Relaxed structures: In0.5Ga0.5As/AlAs0.6875Sb0.3125 on In0.375Ga0.625As(001)

Each layer is strained to the substrate's lattice, and an alloy is one quasirandom cell.

A superlattice of the two layers (Al24As42Ga12In12Sb6), relaxed in r2SCAN:
96
Lattice="8.2222 0 0 0 8.2222 0 0 0 35.2295" pbc="T T T"
Ga 4.103 4.133 0.641
Ga 4.128 8.187 0.612
Ga 0.002 4.127 0.662
In 8.197 8.204 0.667
As 2.06 4.117 2.011
As 6.155 4.19 2.048
As 2.175 8.219 2.08
As 6.039 8.127 2.16
In 2.108 2.084 3.64
In 6.121 2.086 3.627
In 2.092 6.141 3.645
Ga 6.118 6.121 3.589
As 8.098 6.167 5.037
As 0 2.044 5.162
As 4.227 6.063 5.168
As 4.119 2.161 5.301
In 8.185 4.146 6.695
Ga 4.155 4.154 6.717
In 4.151 8.185 6.72
In 8.173 8.177 6.71
As 2.159 4.219 8.142
As 6.067 4.117 8.26
As 2.05 8.113 8.261
As 6.163 0.008 8.379
In 2.091 2.091 9.688
Ga 6.125 2.096 9.705
Ga 2.096 6.128 9.68
Ga 6.135 6.14 9.689
As 0 6.064 11.01
As 8.114 2.169 11.121
As 4.12 6.167 11.13
As 4.217 2.053 11.243
Ga 8.172 4.156 12.546
In 8.191 8.191 12.544
Ga 4.155 4.148 12.566
Ga 4.154 8.183 12.591
As 2.048 4.119 13.847
As 2.147 0.001 13.983
As 6.168 4.223 14.023
As 6.088 8.111 14.111
In 2.075 2.114 15.506
In 2.068 6.117 15.514
In 6.151 2.079 15.551
Ga 6.152 6.143 15.582
As 8.152 6.138 17.045
As 0.021 2.086 17.126
As 4.178 6.122 17.072
As 4.092 2.097 17.158
Al 0.073 8.205 18.401
Al 4.034 8.202 18.405
Al 4.121 4.13 18.541
Al 8.212 4.13 18.515
As 2.051 4.136 19.913
As 6.17 4.121 19.95
As 2.055 8.197 19.859
Sb 6.164 8.216 19.927
Al 2.053 2.037 21.261
Al 2.062 6.186 21.313
Al 6.166 2.149 21.413
Al 6.161 6.076 21.44
As 0.045 2.05 22.72
As 4.064 2.051 22.726
As 0.04 6.175 22.747
As 4.072 6.173 22.787
Al 0.014 0.008 24.146
Al 0.109 4.106 24.086
Al 3.995 4.085 24.123
Al 4.099 0.03 24.18
As 2.036 0.024 25.577
As 6.189 0.037 25.563
As 2.032 4.083 25.585
Sb 6.182 4.09 25.596
Al 2.047 6.157 26.919
Al 1.966 2.061 27.02
Al 6.172 6.291 27.035
Al 6.28 1.947 27.135
Sb 4.082 2.04 28.582
As 0.052 2.053 28.594
Sb 0.041 6.169 28.601
Sb 4.067 6.172 28.589
Al 0.134 0.103 30.096
Al 0.011 4.009 30.133
Al 3.965 0.003 30.2
Al 4.11 4.097 30.202
Sb 6.189 0.014 31.595
As 2.052 4.08 31.58
As 6.177 4.08 31.56
As 2.019 0.026 31.682
Al 6.178 6.044 33.044
Al 2.043 6.128 32.992
Al 2.067 2.09 33.066
Al 6.153 2.163 33.096
As 8.218 2.162 34.428
As 0.011 6.056 34.387
As 4.1 6.138 34.405
As 4.114 2.073 34.487
